Relaxed structures from a DFT study of Co(tmeda)Cl adsorbed on Co/Si-terminated CoSi(100) precovered with 16.6 Si per nm²

They can include metastable forms and reference structures, such as a clean host or a free molecule. Learned potentials proposed many of the starting structures, and made any amorphous part.

A slab (C6ClCo65H16N2Si90), relaxed in rev-vdW-DF2 with the first 64 atoms held:
180
Lattice="12.4992 0 0 0 12.4992 0 0 0 27.5" pbc="T T F"
Co 0 2.219 6
Co 6.25 2.219 6
Co 3.125 5.344 6
Co 9.374 5.344 6
Co 0 8.469 6
Co 6.25 8.469 6
Co 3.125 11.594 6
Co 9.374 11.594 6
Si 0.983 0 6.055
Si 7.232 0 6.055
Si 4.107 3.125 6.055
Si 10.357 3.125 6.055
Si 0.983 6.25 6.055
Si 7.232 6.25 6.055
Si 4.107 9.374 6.055
Si 10.357 9.374 6.055
Si 4.687 0.58 6.874
Si 10.937 0.58 6.874
Co 2.468 1.562 6.929
Co 8.718 1.562 6.929
Si 1.562 3.704 6.874
Si 7.812 3.704 6.874
Co 5.593 4.687 6.929
Co 11.842 4.687 6.929
Si 4.687 6.829 6.874
Si 10.937 6.829 6.874
Co 2.468 7.812 6.929
Co 8.718 7.812 6.929
Si 1.562 9.954 6.874
Si 7.812 9.954 6.874
Co 5.593 10.937 6.929
Co 11.842 10.937 6.929
Co 4.687 2.468 8.21
Co 10.937 2.468 8.21
Co 1.562 5.593 8.21
Co 7.812 5.593 8.21
Co 4.687 8.718 8.21
Co 10.937 8.718 8.21
Co 1.562 11.842 8.21
Co 7.812 11.842 8.21
Si 0.58 1.562 8.264
Si 6.829 1.562 8.264
Si 3.704 4.687 8.264
Si 9.954 4.687 8.264
Si 0.58 7.812 8.264
Si 6.829 7.812 8.264
Si 3.704 10.937 8.264
Si 9.954 10.937 8.264
Co 5.344 0 9.138
Co 11.594 0 9.138
Si 3.125 0.983 9.084
Si 9.374 0.983 9.084
Co 2.219 3.125 9.138
Co 8.469 3.125 9.138
Si 0 4.107 9.084
Si 6.25 4.107 9.084
Co 5.344 6.25 9.138
Co 11.594 6.25 9.138
Si 3.125 7.232 9.084
Si 9.374 7.232 9.084
Co 2.219 9.374 9.138
Co 8.469 9.374 9.138
Si 0 10.357 9.084
Si 6.25 10.357 9.084
Co 0.015 2.212 10.449
Co 6.244 2.209 10.441
Co 3.137 5.336 10.441
Co 9.381 5.322 10.42
Co 0.028 8.469 10.411
Co 6.256 8.469 10.421
Si 10.365 9.375 10.443
Co 3.127 11.604 10.441
Co 9.353 11.582 10.423
Si 0.986 0.015 10.493
Si 7.22 0.003 10.489
Si 4.105 3.132 10.499
Si 10.365 3.111 10.463
Si 7.235 6.247 10.485
Si 1.006 6.27 10.481
Si 4.11 9.383 10.485
Si 4.687 0.603 11.3
Si 10.937 0.564 11.264
Si 1.583 3.717 11.307
Si 7.814 3.701 11.296
Co 5.612 4.678 11.343
Co 11.881 4.691 11.309
Si 4.705 6.827 11.296
Si 10.956 6.805 11.252
Co 8.704 7.81 11.345
Si 1.571 9.963 11.295
Si 7.808 9.95 11.293
Co 11.853 10.928 11.321
Co 2.469 1.59 11.406
Co 8.714 1.57 11.356
Co 2.485 7.82 11.387
Co 5.585 10.962 11.374
Co 10.989 8.651 12.534
Co 10.935 2.417 12.636
Co 4.714 8.714 12.64
Si 6.849 1.569 12.732
Co 4.7 2.434 12.72
Si 9.994 4.641 12.662
Co 7.884 5.543 12.667
Co 1.593 5.58 12.675
Si 9.919 10.907 12.674
Si 3.729 10.994 12.719
Co 1.571 11.844 12.696
Co 7.767 11.817 12.673
Si 0.578 1.52 12.808
Si 3.737 4.687 12.792
Si 0.626 7.809 12.78
Si 6.85 7.806 12.764
Si 12.45 3.994 13.414
Si 9.437 7.101 13.411
Si 9.373 0.845 13.466
Si 6.247 4.07 13.501
Co 5.394 6.206 13.539
Co 11.632 6.184 13.53
Si 3.202 7.121 13.533
Si 6.285 10.22 13.518
Si 12.431 10.249 13.472
Co 11.516 12.394 13.475
Si 3.077 0.955 13.552
Co 8.545 9.302 13.617
Co 2.143 9.443 13.599
Co 8.48 3.114 13.658
Co 2.122 3.237 13.781
Co 5.319 0.053 13.865
Si 10.603 8.784 14.78
Si 4.141 9.257 14.83
Si 5.147 2.173 15.038
Si 10.58 2.761 14.968
Si 1.421 5.324 15.009
Si 2.015 11.28 15.004
Si 7.508 12.338 14.977
Si 8.577 5.25 15.064
Si 6.83 6.843 15.292
Si 12.038 0.987 15.392
Si 10.965 5.007 15.506
Si 1.732 1.794 15.625
Si 9.073 10.603 15.6
Si 11.44 11.199 15.598
Si 3.542 3.797 15.725
Si 12.094 7.173 15.698
Si 1.323 8.827 15.741
Si 7.274 9.155 15.72
Si 7.073 3.465 15.764
Si 4.872 5.707 15.831
Si 3.724 0.18 15.914
Si 8.611 1.748 15.852
Si 3.197 7.385 15.92
Si 5.533 10.922 15.868
Co 0.161 5.329 16.931
Si 0.813 10.815 17.045
Si 1.677 3.65 17.09
Cl 10.912 4.137 18.056
H 3.41 1.529 18.372
H 1.641 7.969 18.383
H 2.752 6.599 18.588
H 4.18 3.103 18.732
H 11.872 7.803 18.659
H 1.115 1.179 18.771
C 3.403 2.394 19.049
N 2.07 3.056 18.985
N 0.695 6.181 18.967
C 1.858 7.087 18.997
H 0.025 2.511 19.246
C 1.022 2.078 19.397
H 11.117 6.346 19.366
C 12.01 6.981 19.373
H 2.99 4.836 19.601
C 2.112 4.246 19.899
H 12.45 4.514 19.996
C 0.866 5.121 19.996
H 2.064 7.425 20.034
H 3.596 2.06 20.082
H 12.165 7.402 20.387
H 1.172 1.804 20.455
H 2.318 3.85 20.91
H 0.926 5.622 20.985

A slab (C6ClCo65H16N2Si90), relaxed in rev-vdW-DF2 with the first 64 atoms held:
180
Lattice="12.4992 0 0 0 12.4992 0 0 0 27.5" pbc="T T F"
Co 0 2.219 6
Co 6.25 2.219 6
Co 3.125 5.344 6
Co 9.374 5.344 6
Co 0 8.469 6
Co 6.25 8.469 6
Co 3.125 11.594 6
Co 9.374 11.594 6
Si 0.983 0 6.055
Si 7.232 0 6.055
Si 4.107 3.125 6.055
Si 10.357 3.125 6.055
Si 0.983 6.25 6.055
Si 7.232 6.25 6.055
Si 4.107 9.374 6.055
Si 10.357 9.374 6.055
Si 4.687 0.58 6.874
Si 10.937 0.58 6.874
Co 2.468 1.562 6.929
Co 8.718 1.562 6.929
Si 1.562 3.704 6.874
Si 7.812 3.704 6.874
Co 5.593 4.687 6.929
Co 11.842 4.687 6.929
Si 4.687 6.829 6.874
Si 10.937 6.829 6.874
Co 2.468 7.812 6.929
Co 8.718 7.812 6.929
Si 1.562 9.954 6.874
Si 7.812 9.954 6.874
Co 5.593 10.937 6.929
Co 11.842 10.937 6.929
Co 4.687 2.468 8.21
Co 10.937 2.468 8.21
Co 1.562 5.593 8.21
Co 7.812 5.593 8.21
Co 4.687 8.718 8.21
Co 10.937 8.718 8.21
Co 1.562 11.842 8.21
Co 7.812 11.842 8.21
Si 0.58 1.562 8.264
Si 6.829 1.562 8.264
Si 3.704 4.687 8.264
Si 9.954 4.687 8.264
Si 0.58 7.812 8.264
Si 6.829 7.812 8.264
Si 3.704 10.937 8.264
Si 9.954 10.937 8.264
Co 5.344 0 9.138
Co 11.594 0 9.138
Si 3.125 0.983 9.084
Si 9.374 0.983 9.084
Co 2.219 3.125 9.138
Co 8.469 3.125 9.138
Si 0 4.107 9.084
Si 6.25 4.107 9.084
Co 5.344 6.25 9.138
Co 11.594 6.25 9.138
Si 3.125 7.232 9.084
Si 9.374 7.232 9.084
Co 2.219 9.374 9.138
Co 8.469 9.374 9.138
Si 0 10.357 9.084
Si 6.25 10.357 9.084
Co 0 2.205 10.44
Co 3.128 5.32 10.417
Co 9.375 5.342 10.423
Co 6.256 8.463 10.425
Co 12.481 8.468 10.422
Co 3.138 11.605 10.428
Co 9.386 11.593 10.437
Si 0.985 0.008 10.493
Si 7.244 0.005 10.484
Co 6.253 2.206 10.451
Si 4.111 3.108 10.507
Si 10.357 3.118 10.483
Si 0.982 6.256 10.455
Si 7.233 6.251 10.478
Si 4.115 9.376 10.471
Si 10.353 9.39 10.49
Si 4.711 0.594 11.306
Si 10.954 0.575 11.308
Si 1.566 3.684 11.288
Si 7.818 3.706 11.28
Co 11.846 4.703 11.327
Si 4.693 6.827 11.272
Si 10.931 6.841 11.301
Co 2.469 7.8 11.302
Co 8.71 7.803 11.344
Si 7.828 9.935 11.289
Si 1.565 9.97 11.252
Co 8.74 1.55 11.37
Co 2.495 1.553 11.385
Co 5.589 4.684 11.351
Co 11.868 10.933 11.366
Co 5.619 10.953 11.355
Co 1.555 5.582 12.587
Co 4.7 8.694 12.635
Co 7.842 11.794 12.65
Co 10.94 2.462 12.679
Si 3.674 4.693 12.722
Si 9.986 4.69 12.707
Co 7.838 5.577 12.672
Si 0.566 7.873 12.697
Co 10.918 8.729 12.673
Si 3.751 10.964 12.654
Co 1.599 11.817 12.687
Si 0.591 1.516 12.769
Si 6.882 1.536 12.784
Co 4.728 2.383 12.775
Si 6.823 7.758 12.791
Si 9.971 10.957 12.769
Si 0.002 4.014 13.438
Si 3.14 7.126 13.429
Co 2.24 9.36 13.39
Co 8.446 3.136 13.508
Si 6.24 4.045 13.451
Si 9.383 7.146 13.491
Si 6.29 10.172 13.463
Co 11.615 12.422 13.533
Si 3.108 0.877 13.561
Si 9.443 0.891 13.575
Co 2.199 3.099 13.59
Co 5.294 6.182 13.559
Co 11.584 6.239 13.616
Co 8.468 9.27 13.6
Si 0.018 10.25 13.567
Co 5.391 12.399 13.856
Si 1.122 6.173 14.79
Si 3.97 9.215 14.862
Si 2.124 11.107 14.93
Si 7.595 12.095 14.89
Si 10.772 2.726 15.043
Si 10.485 9.135 14.976
Si 3.833 3.592 15.117
Si 8.226 5.077 15.054
Si 5.437 1.878 15.162
Si 12.447 1.044 15.387
Si 10.537 5.106 15.488
Si 6.558 6.684 15.481
Si 0.995 3.909 15.634
Si 7.316 9.004 15.627
Si 7.526 2.848 15.656
Si 2.167 1.82 15.773
Si 4.453 5.784 15.81
Si 5.548 10.689 15.85
Si 3.92 0.018 15.937
Si 11.528 7.16 15.894
Si 2.802 7.472 15.977
Si 9.105 1.164 16.083
Si 0.315 10.057 16.05
Si 8.993 10.568 16.217
Si 11.36 11.861 16.547
Si 0.832 8.044 17.264
Co 9.558 12.162 17.718
Cl 7.278 0.114 18.144
H 11.803 2.093 18.118
H 9.671 3.035 18.21
H 10.123 8.993 18.357
H 11.588 9.931 18.755
H 12.258 0.681 19.09
C 11.623 1.575 19.07
H 8.348 2.258 19.127
C 9.421 2.481 19.127
C 10.604 9.617 19.124
H 7.952 9.758 19.098
N 10.192 1.218 19.165
N 9.765 10.801 19.4
H 11.909 2.248 19.902
C 8.463 10.304 19.903
H 9.68 3.112 19.999
H 10.739 9.011 20.041
H 7.818 11.136 20.201
H 11.513 11.612 20.233
C 9.905 0.536 20.449
C 10.433 11.618 20.444
H 8.813 0.537 20.579
H 8.633 9.626 20.76
H 10.348 1.105 21.291
H 10.293 11.154 21.439

A slab (C6ClCo65H16N2Si90), relaxed in rev-vdW-DF2 with the first 64 atoms held:
180
Lattice="12.4992 0 0 0 12.4992 0 0 0 27.5" pbc="T T F"
Co 0 2.219 6
Co 6.25 2.219 6
Co 3.125 5.344 6
Co 9.374 5.344 6
Co 0 8.469 6
Co 6.25 8.469 6
Co 3.125 11.594 6
Co 9.374 11.594 6
Si 0.983 0 6.055
Si 7.232 0 6.055
Si 4.107 3.125 6.055
Si 10.357 3.125 6.055
Si 0.983 6.25 6.055
Si 7.232 6.25 6.055
Si 4.107 9.374 6.055
Si 10.357 9.374 6.055
Si 4.687 0.58 6.874
Si 10.937 0.58 6.874
Co 2.468 1.562 6.929
Co 8.718 1.562 6.929
Si 1.562 3.704 6.874
Si 7.812 3.704 6.874
Co 5.593 4.687 6.929
Co 11.842 4.687 6.929
Si 4.687 6.829 6.874
Si 10.937 6.829 6.874
Co 2.468 7.812 6.929
Co 8.718 7.812 6.929
Si 1.562 9.954 6.874
Si 7.812 9.954 6.874
Co 5.593 10.937 6.929
Co 11.842 10.937 6.929
Co 4.687 2.468 8.21
Co 10.937 2.468 8.21
Co 1.562 5.593 8.21
Co 7.812 5.593 8.21
Co 4.687 8.718 8.21
Co 10.937 8.718 8.21
Co 1.562 11.842 8.21
Co 7.812 11.842 8.21
Si 0.58 1.562 8.264
Si 6.829 1.562 8.264
Si 3.704 4.687 8.264
Si 9.954 4.687 8.264
Si 0.58 7.812 8.264
Si 6.829 7.812 8.264
Si 3.704 10.937 8.264
Si 9.954 10.937 8.264
Co 5.344 0 9.138
Co 11.594 0 9.138
Si 3.125 0.983 9.084
Si 9.374 0.983 9.084
Co 2.219 3.125 9.138
Co 8.469 3.125 9.138
Si 0 4.107 9.084
Si 6.25 4.107 9.084
Co 5.344 6.25 9.138
Co 11.594 6.25 9.138
Si 3.125 7.232 9.084
Si 9.374 7.232 9.084
Co 2.219 9.374 9.138
Co 8.469 9.374 9.138
Si 0 10.357 9.084
Si 6.25 10.357 9.084
Co 0.01 2.21 10.445
Co 3.145 5.325 10.435
Co 9.373 5.337 10.425
Co 0.003 8.472 10.412
Co 6.263 8.459 10.423
Co 3.138 11.598 10.429
Co 9.371 11.592 10.437
Si 0.986 0.024 10.472
Co 6.239 2.206 10.455
Si 4.106 3.123 10.516
Si 10.363 3.127 10.46
Si 1.004 6.259 10.461
Si 7.234 6.251 10.48
Si 4.121 9.374 10.47
Si 10.357 9.392 10.462
Si 7.231 12.497 10.488
Si 4.698 0.591 11.299
Si 10.948 0.59 11.294
Si 1.583 3.701 11.3
Si 7.816 3.696 11.295
Co 11.867 4.702 11.308
Si 4.709 6.799 11.288
Si 10.944 6.821 11.274
Co 2.488 7.818 11.344
Si 7.82 9.944 11.289
Si 1.567 9.956 11.265
Co 2.487 1.571 11.386
Co 8.716 1.564 11.352
Co 5.605 4.674 11.373
Co 8.712 7.814 11.352
Co 5.602 10.951 11.372
Co 11.837 10.961 11.353
Co 10.924 2.48 12.618
Co 1.605 5.604 12.613
Co 4.721 8.666 12.62
Co 10.954 8.687 12.596
Co 1.574 11.806 12.616
Si 6.86 1.533 12.743
Si 9.991 4.67 12.678
Co 7.844 5.544 12.666
Si 0.596 7.864 12.685
Si 9.946 10.94 12.729
Si 3.726 10.951 12.686
Co 7.814 11.806 12.677
Si 0.565 1.52 12.807
Co 4.706 2.373 12.791
Si 6.841 7.753 12.795
Si 3.725 4.624 12.86
Si 0.031 4.035 13.425
Si 3.065 0.899 13.518
Si 9.41 0.882 13.472
Si 6.236 4.002 13.501
Si 3.206 7.105 13.458
Si 9.404 7.127 13.457
Si 6.292 10.185 13.476
Si 12.45 10.277 13.476
Co 2.14 3.129 13.616
Co 8.473 3.1 13.617
Co 5.364 6.137 13.618
Co 11.619 6.227 13.568
Co 8.498 9.288 13.609
Co 2.144 9.415 13.577
Co 11.53 12.449 13.624
Co 5.369 12.416 13.853
Si 1.172 6.158 14.801
Si 4.094 9.174 14.782
Si 10.64 8.917 14.854
Si 1.968 11.333 14.871
Si 10.792 2.921 14.968
Si 8.278 5.246 15.003
Si 7.496 12.31 14.969
Si 5.199 2.012 15.114
Si 12.423 1.261 15.417
Si 10.597 5.223 15.396
Si 2.211 1.84 15.609
Si 6.635 6.803 15.553
Si 1.229 8.666 15.748
Si 7.336 9.045 15.67
Si 9.097 10.515 15.687
Si 8.882 1.647 15.819
Si 7.196 3.221 15.772
Si 4.717 5.591 15.823
Si 3.907 12.317 15.808
Si 1.524 4.112 15.881
Si 3.17 7.34 15.932
Si 5.617 10.691 15.861
Si 12.397 10.696 15.897
Si 11.73 7.166 16.048
Si 10.711 12.34 16.098
Si 3.617 3.84 16.939
Co 3.964 1.672 17.005
H 1.29 0.185 18.027
Cl 6.014 1.491 18.087
H 1.054 1.92 18.299
H 3.484 6.611 18.492
H 1.893 5.797 18.588
H 3.24 11.574 18.568
C 1.51 1.012 18.715
N 2.976 1.155 18.841
H 5.468 5.462 18.845
N 3.575 4.536 18.894
C 2.899 5.852 19.026
H 5.516 3.716 19.199
H 1.759 3.563 19.283
C 3.495 12.342 19.31
C 4.972 4.65 19.393
H 4.585 12.391 19.41
H 1.058 0.787 19.701
C 2.772 3.564 19.712
C 3.302 2.147 19.899
H 4.394 2.139 20.022
H 2.83 6.129 20.092
H 3.031 12.08 20.281
H 4.964 4.879 20.473
H 2.695 4.011 20.72
H 2.86 1.782 20.849

A slab (C6ClCo65H16N2Si90), relaxed in rev-vdW-DF2 with the first 64 atoms held:
180
Lattice="12.4992 0 0 0 12.4992 0 0 0 27.5" pbc="T T F"
Co 0 2.219 6
Co 6.25 2.219 6
Co 3.125 5.344 6
Co 9.374 5.344 6
Co 0 8.469 6
Co 6.25 8.469 6
Co 3.125 11.594 6
Co 9.374 11.594 6
Si 0.983 0 6.055
Si 7.232 0 6.055
Si 4.107 3.125 6.055
Si 10.357 3.125 6.055
Si 0.983 6.25 6.055
Si 7.232 6.25 6.055
Si 4.107 9.374 6.055
Si 10.357 9.374 6.055
Si 4.687 0.58 6.874
Si 10.937 0.58 6.874
Co 2.468 1.562 6.929
Co 8.718 1.562 6.929
Si 1.562 3.704 6.874
Si 7.812 3.704 6.874
Co 5.593 4.687 6.929
Co 11.842 4.687 6.929
Si 4.687 6.829 6.874
Si 10.937 6.829 6.874
Co 2.468 7.812 6.929
Co 8.718 7.812 6.929
Si 1.562 9.954 6.874
Si 7.812 9.954 6.874
Co 5.593 10.937 6.929
Co 11.842 10.937 6.929
Co 4.687 2.468 8.21
Co 10.937 2.468 8.21
Co 1.562 5.593 8.21
Co 7.812 5.593 8.21
Co 4.687 8.718 8.21
Co 10.937 8.718 8.21
Co 1.562 11.842 8.21
Co 7.812 11.842 8.21
Si 0.58 1.562 8.264
Si 6.829 1.562 8.264
Si 3.704 4.687 8.264
Si 9.954 4.687 8.264
Si 0.58 7.812 8.264
Si 6.829 7.812 8.264
Si 3.704 10.937 8.264
Si 9.954 10.937 8.264
Co 5.344 0 9.138
Co 11.594 0 9.138
Si 3.125 0.983 9.084
Si 9.374 0.983 9.084
Co 2.219 3.125 9.138
Co 8.469 3.125 9.138
Si 0 4.107 9.084
Si 6.25 4.107 9.084
Co 5.344 6.25 9.138
Co 11.594 6.25 9.138
Si 3.125 7.232 9.084
Si 9.374 7.232 9.084
Co 2.219 9.374 9.138
Co 8.469 9.374 9.138
Si 0 10.357 9.084
Si 6.25 10.357 9.084
Co 0.002 2.206 10.435
Co 6.242 2.194 10.449
Co 3.133 5.331 10.421
Co 9.383 5.334 10.427
Co 6.262 8.466 10.425
Co 12.495 8.471 10.424
Co 3.13 11.59 10.43
Co 9.373 11.599 10.441
Si 0.984 0.017 10.474
Si 4.11 3.11 10.499
Si 10.364 3.125 10.474
Si 0.993 6.271 10.46
Si 7.242 6.253 10.471
Si 4.115 9.376 10.473
Si 10.36 9.396 10.472
Si 7.232 12.491 10.493
Si 4.69 0.58 11.312
Si 10.952 0.598 11.296
Si 1.574 3.689 11.281
Si 7.812 3.698 11.284
Co 5.603 4.672 11.338
Co 11.864 4.691 11.319
Si 4.706 6.829 11.271
Si 10.943 6.826 11.291
Co 8.724 7.813 11.339
Si 1.553 9.956 11.278
Si 7.829 9.953 11.3
Co 2.488 1.561 11.36
Co 8.72 1.577 11.37
Co 2.475 7.825 11.355
Co 5.614 10.939 11.365
Co 11.842 10.971 11.363
Co 7.869 5.538 12.64
Co 1.591 5.591 12.597
Co 4.702 8.696 12.645
Co 10.954 8.718 12.632
Co 1.568 11.807 12.639
Si 6.829 1.534 12.72
Co 10.955 2.47 12.686
Si 9.998 4.649 12.711
Si 3.702 4.7 12.711
Si 0.585 7.857 12.716
Si 3.712 10.915 12.677
Si 9.953 10.939 12.734
Co 7.825 11.82 12.717
Si 0.59 1.511 12.776
Co 4.707 2.435 12.756
Si 6.844 7.776 12.752
Si 9.403 0.898 13.447
Si 0.038 4.023 13.406
Si 3.081 0.881 13.512
Si 6.262 4.054 13.477
Co 5.368 6.184 13.523
Si 3.199 7.094 13.468
Si 9.414 7.142 13.469
Si 6.305 10.187 13.483
Si 12.441 10.327 13.545
Co 2.176 3.095 13.605
Co 11.625 6.212 13.56
Co 8.495 9.272 13.585
Co 2.123 9.387 13.625
Co 8.407 3.105 13.659
Co 5.296 12.389 13.718
Co 11.55 12.491 13.66
Si 1.192 6.052 14.817
Si 4.073 9.094 14.849
Si 10.65 8.992 14.887
Si 2.044 11.318 14.883
Si 3.98 3.444 14.971
Si 8.345 5.282 14.957
Si 7.445 12.217 15.012
Si 5.572 1.726 15.146
Si 11.088 2.813 15.073
Si 10.622 5.171 15.415
Si 6.618 6.779 15.375
Si 7.285 9.05 15.621
Si 8.786 1.727 15.651
Si 0.944 3.809 15.676
Si 10.354 12.39 15.668
Si 3.94 0.007 15.834
Si 0.056 0.896 15.804
Si 2.271 1.855 15.756
Si 1.235 8.648 15.782
Si 7.171 3.377 15.936
Si 4.767 5.476 15.861
Si 11.738 7.171 15.919
Si 5.565 10.71 15.851
Si 3.129 7.193 15.958
Si 9.123 10.375 16.005
Si 0.023 10.743 16.044
Co 11.624 12.16 17.473
H 10.894 2.827 17.786
H 2.14 10.808 17.902
H 2.214 0.083 18.118
H 8.968 1.559 18.209
Cl 9.838 10.452 18.216
H 12.464 2.453 18.527
C 1.978 11.631 18.612
C 11.38 2.444 18.693
H 0.353 9.542 18.88
N 10.889 1.072 18.957
C 9.42 1.152 19.124
N 0.57 11.637 19.056
H 9.009 0.153 19.308
H 11.127 3.114 19.539
H 2.659 11.487 19.473
H 0.989 1.078 19.73
C 0.284 10.315 19.658
H 9.172 1.824 19.967
C 0.411 0.205 20.07
H 11.772 10.286 20.075
C 11.455 0.568 20.233
H 1.02 10.097 20.456
H 10.868 12.183 20.526
H 11.332 1.328 21.03
H 0.842 12.384 21.04

A slab (Co64Si90), relaxed in rev-vdW-DF2 with the first 64 atoms held:
154
Lattice="12.4992 0 0 0 12.4992 0 0 0 27.5" pbc="T T F"
Co 0 2.219 6
Co 6.25 2.219 6
Co 3.125 5.344 6
Co 9.374 5.344 6
Co 0 8.469 6
Co 6.25 8.469 6
Co 3.125 11.594 6
Co 9.374 11.594 6
Si 0.983 0 6.055
Si 7.232 0 6.055
Si 4.107 3.125 6.055
Si 10.357 3.125 6.055
Si 0.983 6.25 6.055
Si 7.232 6.25 6.055
Si 4.107 9.374 6.055
Si 10.357 9.374 6.055
Si 4.687 0.58 6.874
Si 10.937 0.58 6.874
Co 2.468 1.562 6.929
Co 8.718 1.562 6.929
Si 1.562 3.704 6.874
Si 7.812 3.704 6.874
Co 5.593 4.687 6.929
Co 11.842 4.687 6.929
Si 4.687 6.829 6.874
Si 10.937 6.829 6.874
Co 2.468 7.812 6.929
Co 8.718 7.812 6.929
Si 1.562 9.954 6.874
Si 7.812 9.954 6.874
Co 5.593 10.937 6.929
Co 11.842 10.937 6.929
Co 4.687 2.468 8.21
Co 10.937 2.468 8.21
Co 1.562 5.593 8.21
Co 7.812 5.593 8.21
Co 4.687 8.718 8.21
Co 10.937 8.718 8.21
Co 1.562 11.842 8.21
Co 7.812 11.842 8.21
Si 0.58 1.562 8.264
Si 6.829 1.562 8.264
Si 3.704 4.687 8.264
Si 9.954 4.687 8.264
Si 0.58 7.812 8.264
Si 6.829 7.812 8.264
Si 3.704 10.937 8.264
Si 9.954 10.937 8.264
Co 5.344 0 9.138
Co 11.594 0 9.138
Si 3.125 0.983 9.084
Si 9.374 0.983 9.084
Co 2.219 3.125 9.138
Co 8.469 3.125 9.138
Si 0 4.107 9.084
Si 6.25 4.107 9.084
Co 5.344 6.25 9.138
Co 11.594 6.25 9.138
Si 3.125 7.232 9.084
Si 9.374 7.232 9.084
Co 2.219 9.374 9.138
Co 8.469 9.374 9.138
Si 0 10.357 9.084
Si 6.25 10.357 9.084
Co 0.005 2.202 10.44
Co 3.134 5.326 10.425
Co 9.378 5.335 10.426
Co 0.005 8.478 10.416
Co 6.26 8.464 10.424
Co 3.137 11.596 10.435
Co 9.374 11.598 10.439
Si 0.989 0.016 10.48
Co 6.242 2.196 10.454
Si 4.107 3.105 10.51
Si 10.362 3.123 10.469
Si 0.997 6.271 10.455
Si 7.237 6.252 10.473
Si 4.117 9.378 10.472
Si 10.36 9.4 10.463
Si 7.233 12.498 10.489
Si 4.693 0.586 11.313
Si 10.95 0.591 11.297
Si 1.573 3.695 11.285
Si 7.817 3.693 11.29
Co 11.863 4.702 11.303
Si 4.707 6.822 11.272
Si 10.943 6.829 11.277
Co 2.481 7.825 11.345
Co 8.712 7.822 11.344
Si 1.571 9.962 11.277
Si 7.823 9.95 11.291
Co 2.491 1.56 11.386
Co 8.722 1.567 11.378
Co 5.601 4.665 11.353
Co 5.606 10.947 11.365
Co 11.848 10.962 11.362
Co 7.856 5.543 12.647
Co 1.582 5.613 12.6
Co 4.703 8.687 12.635
Co 10.956 8.707 12.6
Si 6.843 1.526 12.737
Co 10.938 2.479 12.655
Si 3.694 4.692 12.726
Si 9.994 4.665 12.694
Si 0.594 7.869 12.699
Si 3.731 10.935 12.697
Si 9.95 10.936 12.739
Co 1.586 11.811 12.65
Co 7.82 11.802 12.681
Si 0.576 1.508 12.782
Co 4.714 2.398 12.794
Si 6.837 7.771 12.764
Si 0.021 4.05 13.395
Si 9.397 7.138 13.447
Si 9.419 0.869 13.489
Si 6.261 4.036 13.481
Co 5.359 6.175 13.533
Si 3.197 7.099 13.465
Si 6.287 10.179 13.477
Si 12.461 10.28 13.5
Si 3.082 0.878 13.57
Co 2.171 3.099 13.586
Co 8.436 3.094 13.631
Co 11.596 6.257 13.551
Co 8.493 9.28 13.633
Co 2.153 9.398 13.613
Co 11.55 12.449 13.617
Co 5.36 12.381 13.829
Si 1.169 6.133 14.817
Si 4.08 9.11 14.841
Si 10.648 8.918 14.861
Si 2.012 11.312 14.914
Si 10.856 2.925 14.998
Si 3.884 3.459 15.026
Si 8.291 5.249 14.976
Si 7.545 12.204 14.973
Si 5.474 1.761 15.184
Si 12.465 1.199 15.408
Si 10.586 5.24 15.381
Si 6.595 6.772 15.41
Si 0.952 3.874 15.633
Si 7.256 9.048 15.662
Si 8.912 1.611 15.789
Si 7.251 3.236 15.84
Si 4.72 5.501 15.838
Si 1.225 8.632 15.778
Si 9.092 10.431 15.799
Si 5.527 10.719 15.844
Si 2.212 1.864 15.87
Si 12.418 10.681 15.931
Si 3.874 0.003 15.96
Si 3.133 7.235 15.971
Si 11.725 7.163 16.053
Si 10.701 12.315 16.064
